Relaxed structures from a DFT study of these cases:
- the reaction La* + 3 F* + CH4(g) → La vacancy + LaF2(CH3)(g) + HF(g) at a top La atom (originally bonded to 9 F) on LaF3(0001)
- the reaction La* + 3 F* → La vacancy + LaF3(g) at a top La atom (originally bonded to 9 F) on LaF3(0001)
- the reaction La(CH3)* + 2 F* → La vacancy + LaF2(CH3)(g) at a top La atom (originally bonded to 9 F) on LaF3(0001)
- the reaction La* + F* + CH4(g) → La(CH3)* + HF(g) at a top La atom (originally bonded to 9 F) on LaF3(0001)
- the reaction La* + 3 F* + Al(CH3)3(g) → La vacancy + LaF2(CH3)(g) + AlF(CH3)2(g) at a top La atom (originally bonded to 9 F) on LaF3(0001)
- the etch reaction LaF3(s) + CH4(g) → LaF2(CH3)(g) + HF(g) of bulk LaF3 (P-3c1)
- the reaction La* + F* + Al(CH3)3(g) → La(CH3)* + AlF(CH3)2(g) at a top La atom (originally bonded to 9 F) on LaF3(0001)
- a top La atom (originally bonded to 9 F) carrying 1 CH3 (the surface has 1 F fewer) on LaF3(0001)

They can include metastable forms and reference structures, such as a clean host or a free molecule. Learned potentials proposed many of the starting structures, and made any amorphous part.

A slab (1 C, 80 F, 3 H and 27 La atoms), relaxed in r2SCAN+rVV10 with the first 24 atoms held:
111
Lattice="12.3864 0 0 6.1932 10.727 0 0 0 30" pbc="T T F"
F 9.851 0.834 6.003
F 6.738 0.966 6.004
F 1.99 1.778 6.003
F 3.66 4.408 6.004
F 12.938 4.535 6
F 8.18 5.353 6.004
F 9.845 7.982 6
F 6.738 8.114 6.003
F 14.376 8.937 6
F 10.323 3.577 6.57
F 16.513 7.152 6.57
F 10.322 10.725 6.57
F 0 0 7.025
F 6.193 3.575 7.03
F 12.386 7.151 7.018
La 8.314 2.275 7.205
La 4.007 2.389 7.205
La 12.455 2.486 7.204
La 14.505 5.848 7.205
La 10.198 5.968 7.205
La 6.259 6.062 7.205
La 8.312 9.424 7.204
La 16.392 9.543 7.204
La 12.455 9.638 7.205
F 8.257 0 8.006
F 2.064 3.577 8.007
F 8.258 7.151 8.007
F 2.267 0.896 8.409
F 5.834 1.159 8.423
F 10.475 1.517 8.412
F 8.469 4.471 8.419
F 12.027 4.735 8.413
F 4.279 5.098 8.416
F 14.657 8.049 8.41
F 5.836 8.315 8.411
F 10.475 8.666 8.412
F 8.128 2.12 9.607
F 12.67 2.395 9.608
F 3.966 2.63 9.604
F 14.306 5.714 9.608
F 6.487 5.976 9.604
F 10.179 6.204 9.611
F 8.126 9.28 9.611
F 12.676 9.535 9.609
F 16.358 9.778 9.608
F 4.131 0.004 10.38
F 10.316 3.571 10.401
F 4.132 7.148 10.386
La 6.196 1.147 10.849
La 2.105 1.216 10.833
La 10.282 1.211 10.837
F 6.19 3.575 10.813
La 12.38 4.721 10.842
La 4.087 4.788 10.84
La 8.293 4.791 10.843
La 6.196 8.293 10.833
La 10.286 8.373 10.84
La 14.495 8.36 10.839
F 6.195 10.723 10.835
F 12.387 7.154 10.88
F 14.447 3.579 11.282
F 8.265 7.152 11.288
F 14.446 10.722 11.301
F 4.267 2.128 12.059
F 12.099 2.391 12.07
F 8.375 2.612 12.069
F 10.448 5.695 12.073
F 5.917 5.96 12.06
F 14.621 6.193 12.067
F 16.648 9.274 12.066
F 12.087 9.584 12.065
F 8.43 9.783 12.077
F 10.095 0.891 13.247
F 1.925 1.541 13.241
F 6.57 8.296 13.243
F 6.484 1.183 13.332
F 3.944 4.476 13.266
F 12.74 4.749 13.269
F 8.111 5.076 13.268
F 10.151 8.05 13.272
F 14.284 8.64 13.262
F 4.117 0.002 13.709
F 10.333 3.56 13.665
F 4.139 7.159 13.664
La 4.087 2.261 14.466
La 8.392 2.389 14.469
La 12.344 2.478 14.475
La 10.281 5.832 14.474
La 14.585 5.974 14.471
La 6.127 6.061 14.463
La 16.453 9.431 14.467
La 8.363 9.527 14.48
La 12.292 9.621 14.475
F 6.199 3.586 14.646
F 18.57 10.72 14.589
F 12.389 7.137 14.703
F 2.084 3.587 15.101
F 8.265 7.132 15.096
F 14.436 10.723 15.081
F 2.441 0.852 15.647
F 10.411 1.742 15.658
F 8.753 4.39 15.681
F 11.84 4.51 15.682
F 4.211 5.383 15.68
F 14.944 7.987 15.679
F 5.681 8.143 15.652
F 10.363 8.926 15.693
C 5.623 0.955 16.305
H 6.197 1.86 16.574
H 6.127 0.163 16.885
H 4.669 1.054 16.853

A slab (1 C, 80 F, 3 H and 27 La atoms), relaxed in r2SCAN+rVV10 with the first 24 atoms held:
111
Lattice="12.3864 0 0 6.1932 10.727 0 0 0 30" pbc="T T F"
F 9.851 0.834 6.003
F 6.738 0.966 6.004
F 1.99 1.778 6.003
F 3.66 4.408 6.004
F 12.938 4.535 6
F 8.18 5.353 6.004
F 9.845 7.982 6
F 6.738 8.114 6.003
F 14.376 8.937 6
F 10.323 3.577 6.57
F 16.513 7.152 6.57
F 10.322 10.725 6.57
F 0 0 7.025
F 6.193 3.575 7.03
F 12.386 7.151 7.018
La 8.314 2.275 7.205
La 4.007 2.389 7.205
La 12.455 2.486 7.204
La 14.505 5.848 7.205
La 10.198 5.968 7.205
La 6.259 6.062 7.205
La 8.312 9.424 7.204
La 16.392 9.543 7.204
La 12.455 9.638 7.205
F 8.257 0 8.006
F 2.064 3.577 8.008
F 8.258 7.15 8.008
F 2.266 0.897 8.408
F 5.835 1.159 8.423
F 10.475 1.516 8.411
F 8.469 4.471 8.418
F 12.027 4.735 8.412
F 4.278 5.098 8.416
F 14.656 8.049 8.41
F 5.836 8.315 8.41
F 10.475 8.666 8.411
F 8.128 2.12 9.608
F 12.669 2.396 9.607
F 3.967 2.63 9.603
F 14.304 5.716 9.609
F 6.486 5.975 9.603
F 10.181 6.205 9.611
F 8.127 9.282 9.609
F 12.674 9.533 9.61
F 16.358 9.777 9.607
F 4.131 0.005 10.378
F 10.315 3.571 10.4
F 4.132 7.148 10.384
La 6.196 1.147 10.848
La 2.104 1.216 10.832
La 10.281 1.21 10.836
F 6.191 3.575 10.818
La 12.38 4.72 10.84
La 4.087 4.787 10.839
La 8.294 4.792 10.843
La 6.196 8.293 10.832
La 10.286 8.374 10.838
La 14.495 8.359 10.837
F 6.194 10.722 10.836
F 12.387 7.154 10.886
F 14.447 3.58 11.28
F 8.266 7.152 11.285
F 14.445 10.72 11.298
F 4.266 2.127 12.059
F 12.098 2.391 12.07
F 8.377 2.612 12.069
F 10.446 5.692 12.073
F 5.917 5.962 12.058
F 14.625 6.193 12.068
F 16.648 9.273 12.066
F 12.083 9.588 12.066
F 8.43 9.783 12.076
F 10.086 0.889 13.243
F 1.927 1.549 13.235
F 6.575 8.289 13.24
F 6.484 1.185 13.331
F 3.949 4.477 13.268
F 12.74 4.751 13.267
F 8.109 5.072 13.27
F 10.153 8.051 13.271
F 14.282 8.639 13.262
F 4.113 0.004 13.713
F 10.334 3.557 13.669
F 4.139 7.161 13.666
La 4.087 2.264 14.467
La 8.392 2.389 14.47
La 12.349 2.476 14.475
La 10.284 5.831 14.475
La 14.584 5.977 14.471
La 6.127 6.062 14.463
La 16.451 9.434 14.468
La 8.36 9.523 14.48
La 12.291 9.622 14.476
F 18.569 10.718 14.573
F 6.197 3.586 14.655
F 12.389 7.138 14.709
F 2.086 3.59 15.096
F 8.267 7.128 15.097
F 14.436 10.724 15.083
F 2.423 0.855 15.642
F 5.687 8.149 15.648
F 10.416 1.73 15.654
F 8.758 4.387 15.684
F 11.842 4.508 15.682
F 4.212 5.386 15.682
F 14.944 7.989 15.681
F 10.364 8.926 15.694
C 5.615 0.954 16.299
H 6.083 1.916 16.572
H 4.655 0.932 16.841
H 6.226 0.228 16.861

A molecule (1 C, 2 F, 3 H and 1 La atoms), relaxed in r2SCAN+rVV10:
7
pbc="F F F"
La -1.313 -0.363 0.444
F -0.916 -1.612 2.083
F -2.161 1.485 0.966
C 0.824 0.071 -0.729
H 1.629 0.333 -0.031
H 1.179 -0.81 -1.284
H 0.757 0.896 -1.45
